Relaxed structures from a DFT study of these cases:
- Cu in place of one Ru atom in the top plane of the Ru(10-10) surface
- Cu in place of one Ru atom 0.7 Å below the Ru(10-10) surface
- Cu in place of one Ru atom 3.0 Å below the Ru(10-10) surface
- Cu in place of one Ru atom 4.6 Å below the Ru(10-10) surface

They can include metastable forms, forms that only their symmetry keeps from distorting, and reference structures, such as a clean host or a free molecule. Many lattices were held, and may come from another functional. Learned potentials proposed many of the starting structures, and made any amorphous part.

A slab (1 Cu and 59 Ru atoms), relaxed in rev-vdW-DF2 with the first 18 atoms held:
60
Lattice="8.127 0 0 0 8.5463 0 0 0 23.7" pbc="T T F"
Ru 1.355 1.068 5.5
Ru 4.064 1.068 5.5
Ru 6.772 1.068 5.5
Ru 1.355 5.341 5.5
Ru 4.064 5.341 5.5
Ru 6.772 5.341 5.5
Ru 0 3.205 6.282
Ru 2.709 3.205 6.282
Ru 5.418 3.205 6.282
Ru 0 7.478 6.282
Ru 2.709 7.478 6.282
Ru 5.418 7.478 6.282
Ru 0 1.068 7.846
Ru 2.709 1.068 7.846
Ru 5.418 1.068 7.846
Ru 0 5.341 7.846
Ru 2.709 5.341 7.846
Ru 5.418 5.341 7.846
Ru 1.354 3.205 8.596
Ru 4.063 3.205 8.594
Ru 6.773 3.205 8.594
Ru 1.354 7.478 8.593
Ru 4.06 7.478 8.594
Ru 6.775 7.478 8.594
Ru 1.354 1.062 10.182
Ru 4.062 1.072 10.18
Ru 6.773 1.072 10.179
Ru 1.354 5.348 10.182
Ru 4.062 5.337 10.18
Ru 6.772 5.337 10.18
Ru 5.417 7.478 10.948
Ru 0 3.205 10.951
Ru 2.707 3.205 10.952
Ru 5.417 3.205 10.952
Ru 2.717 7.478 10.964
Ru 8.118 7.478 10.964
Ru 2.715 1.07 12.542
Ru 5.418 1.068 12.54
Ru 8.119 1.069 12.542
Ru 2.715 5.34 12.542
Ru 5.417 5.341 12.54
Ru 8.12 5.34 12.542
Ru 1.354 3.205 13.295
Ru 4.065 3.205 13.306
Ru 6.77 3.205 13.306
Ru 1.353 7.478 13.312
Ru 4.066 7.478 13.269
Ru 6.769 7.478 13.269
Ru 1.353 1.092 14.86
Ru 4.074 1.064 14.858
Ru 6.761 1.064 14.859
Ru 1.353 5.318 14.86
Ru 4.074 5.346 14.859
Ru 6.76 5.346 14.858
Ru 2.709 3.205 15.545
Ru 5.418 3.205 15.53
Ru 8.124 3.205 15.544
Ru 0.022 7.479 15.525
Ru 2.685 7.478 15.525
Cu 5.417 7.479 15.559

A slab (1 Cu and 59 Ru atoms), relaxed in rev-vdW-DF2 with the first 18 atoms held:
60
Lattice="8.127 0 0 0 8.5463 0 0 0 23.7" pbc="T T F"
Ru 1.355 1.068 5.5
Ru 4.064 1.068 5.5
Ru 6.772 1.068 5.5
Ru 1.355 5.341 5.5
Ru 4.064 5.341 5.5
Ru 6.772 5.341 5.5
Ru 0 3.205 6.282
Ru 2.709 3.205 6.282
Ru 5.418 3.205 6.282
Ru 0 7.478 6.282
Ru 2.709 7.478 6.282
Ru 5.418 7.478 6.282
Ru 0 1.068 7.846
Ru 2.709 1.068 7.846
Ru 5.418 1.068 7.846
Ru 0 5.341 7.846
Ru 2.709 5.341 7.846
Ru 5.418 5.341 7.846
Ru 1.355 3.206 8.593
Ru 4.064 3.204 8.599
Ru 6.772 3.204 8.6
Ru 1.355 7.478 8.593
Ru 4.064 7.479 8.6
Ru 6.772 7.479 8.6
Ru 1.354 1.069 10.175
Ru 4.054 1.069 10.198
Ru 6.782 1.069 10.198
Ru 1.355 5.342 10.179
Ru 4.062 5.342 10.185
Ru 6.774 5.342 10.185
Ru 0.005 3.208 10.948
Ru 2.705 3.208 10.948
Ru 5.418 3.205 10.949
Ru 0.005 7.476 10.948
Ru 2.705 7.476 10.948
Ru 5.418 7.479 10.949
Ru 0 1.069 12.524
Ru 2.711 1.069 12.524
Ru 5.419 1.069 12.547
Ru 0.007 5.342 12.544
Ru 2.704 5.342 12.544
Ru 5.419 5.342 12.535
Ru 1.356 3.198 13.33
Ru 4.062 3.214 13.3
Ru 6.776 3.214 13.299
Ru 1.355 7.487 13.33
Ru 4.061 7.47 13.3
Ru 6.776 7.47 13.299
Ru 4.065 1.069 14.848
Ru 6.775 1.069 14.848
Cu 1.356 1.069 14.933
Ru 1.356 5.342 14.851
Ru 4.079 5.342 14.875
Ru 6.761 5.342 14.875
Ru 2.737 3.231 15.527
Ru 5.42 3.196 15.545
Ru 8.102 3.231 15.527
Ru 2.737 7.454 15.527
Ru 5.42 7.489 15.545
Ru 8.102 7.454 15.527

A slab (1 Cu and 59 Ru atoms), relaxed in rev-vdW-DF2 with the first 18 atoms held:
60
Lattice="8.127 0 0 0 8.5463 0 0 0 23.7" pbc="T T F"
Ru 1.355 1.068 5.5
Ru 4.064 1.068 5.5
Ru 6.772 1.068 5.5
Ru 1.355 5.341 5.5
Ru 4.064 5.341 5.5
Ru 6.772 5.341 5.5
Ru 0 3.205 6.282
Ru 2.709 3.205 6.282
Ru 5.418 3.205 6.282
Ru 0 7.478 6.282
Ru 2.709 7.478 6.282
Ru 5.418 7.478 6.282
Ru 0 1.068 7.846
Ru 2.709 1.068 7.846
Ru 5.418 1.068 7.846
Ru 0 5.341 7.846
Ru 2.709 5.341 7.846
Ru 5.418 5.341 7.846
Ru 1.357 3.203 8.591
Ru 4.063 3.207 8.594
Ru 6.77 3.203 8.591
Ru 1.357 7.48 8.591
Ru 4.063 7.476 8.594
Ru 6.77 7.479 8.591
Ru 1.361 1.069 10.175
Ru 4.063 1.069 10.178
Ru 6.766 1.069 10.175
Ru 1.355 5.342 10.175
Ru 4.063 5.342 10.178
Ru 6.772 5.342 10.175
Ru 0 3.221 10.954
Ru 2.708 3.21 10.951
Ru 5.419 3.21 10.951
Ru 0 7.462 10.954
Ru 2.708 7.474 10.951
Ru 5.419 7.474 10.951
Cu 0 1.069 12.503
Ru 2.73 1.069 12.537
Ru 5.396 1.069 12.537
Ru 0 5.342 12.53
Ru 2.708 5.342 12.535
Ru 5.419 5.342 12.535
Ru 1.348 3.22 13.295
Ru 4.063 3.209 13.305
Ru 6.78 3.221 13.294
Ru 1.348 7.463 13.295
Ru 4.063 7.475 13.304
Ru 6.78 7.464 13.294
Ru 1.364 5.342 14.846
Ru 6.761 5.342 14.845
Ru 1.343 1.069 14.862
Ru 4.063 1.069 14.851
Ru 6.782 1.069 14.861
Ru 4.063 5.342 14.863
Ru -0.001 3.227 15.522
Ru 2.697 3.193 15.538
Ru 5.429 3.193 15.538
Ru -0.001 7.457 15.522
Ru 2.697 7.491 15.538
Ru 5.429 7.491 15.537

A slab (1 Cu and 59 Ru atoms), relaxed in rev-vdW-DF2 with the first 18 atoms held:
60
Lattice="8.127 0 0 0 8.5463 0 0 0 23.7" pbc="T T F"
Ru 1.355 1.068 5.5
Ru 4.064 1.068 5.5
Ru 6.772 1.068 5.5
Ru 1.355 5.341 5.5
Ru 4.064 5.341 5.5
Ru 6.772 5.341 5.5
Ru 0 3.205 6.282
Ru 2.709 3.205 6.282
Ru 5.418 3.205 6.282
Ru 0 7.478 6.282
Ru 2.709 7.478 6.282
Ru 5.418 7.478 6.282
Ru 0 1.068 7.846
Ru 2.709 1.068 7.846
Ru 5.418 1.068 7.846
Ru 0 5.341 7.846
Ru 2.709 5.341 7.846
Ru 5.418 5.341 7.846
Ru 1.355 3.205 8.593
Ru 4.063 3.205 8.592
Ru 6.772 3.205 8.593
Ru 1.352 7.478 8.583
Ru 4.064 7.478 8.594
Ru 6.775 7.478 8.583
Ru 1.35 1.09 10.181
Ru 4.064 1.074 10.174
Ru 6.778 1.089 10.181
Ru 1.35 5.321 10.181
Ru 4.064 5.337 10.174
Ru 6.778 5.321 10.181
Ru 5.417 3.205 10.95
Cu 0.001 7.478 10.932
Ru 2.735 7.479 10.943
Ru 5.393 7.479 10.943
Ru 0 3.205 10.95
Ru 2.711 3.205 10.95
Ru 0.002 1.086 12.525
Ru 2.709 1.076 12.535
Ru 5.422 1.076 12.535
Ru 0.002 5.325 12.525
Ru 2.709 5.335 12.534
Ru 5.422 5.335 12.534
Ru 1.354 3.206 13.307
Ru 4.064 3.206 13.302
Ru 6.775 3.206 13.307
Ru 1.363 7.479 13.292
Ru 4.066 7.479 13.295
Ru 6.768 7.478 13.292
Ru 1.356 1.071 14.855
Ru 4.066 1.078 14.854
Ru 6.777 1.07 14.855
Ru 1.356 5.341 14.855
Ru 4.066 5.334 14.854
Ru 6.777 5.341 14.855
Ru 0.001 3.206 15.539
Ru 2.708 3.206 15.546
Ru 5.422 3.206 15.546
Ru 0.003 7.479 15.521
Ru 2.693 7.479 15.507
Ru 5.438 7.479 15.507
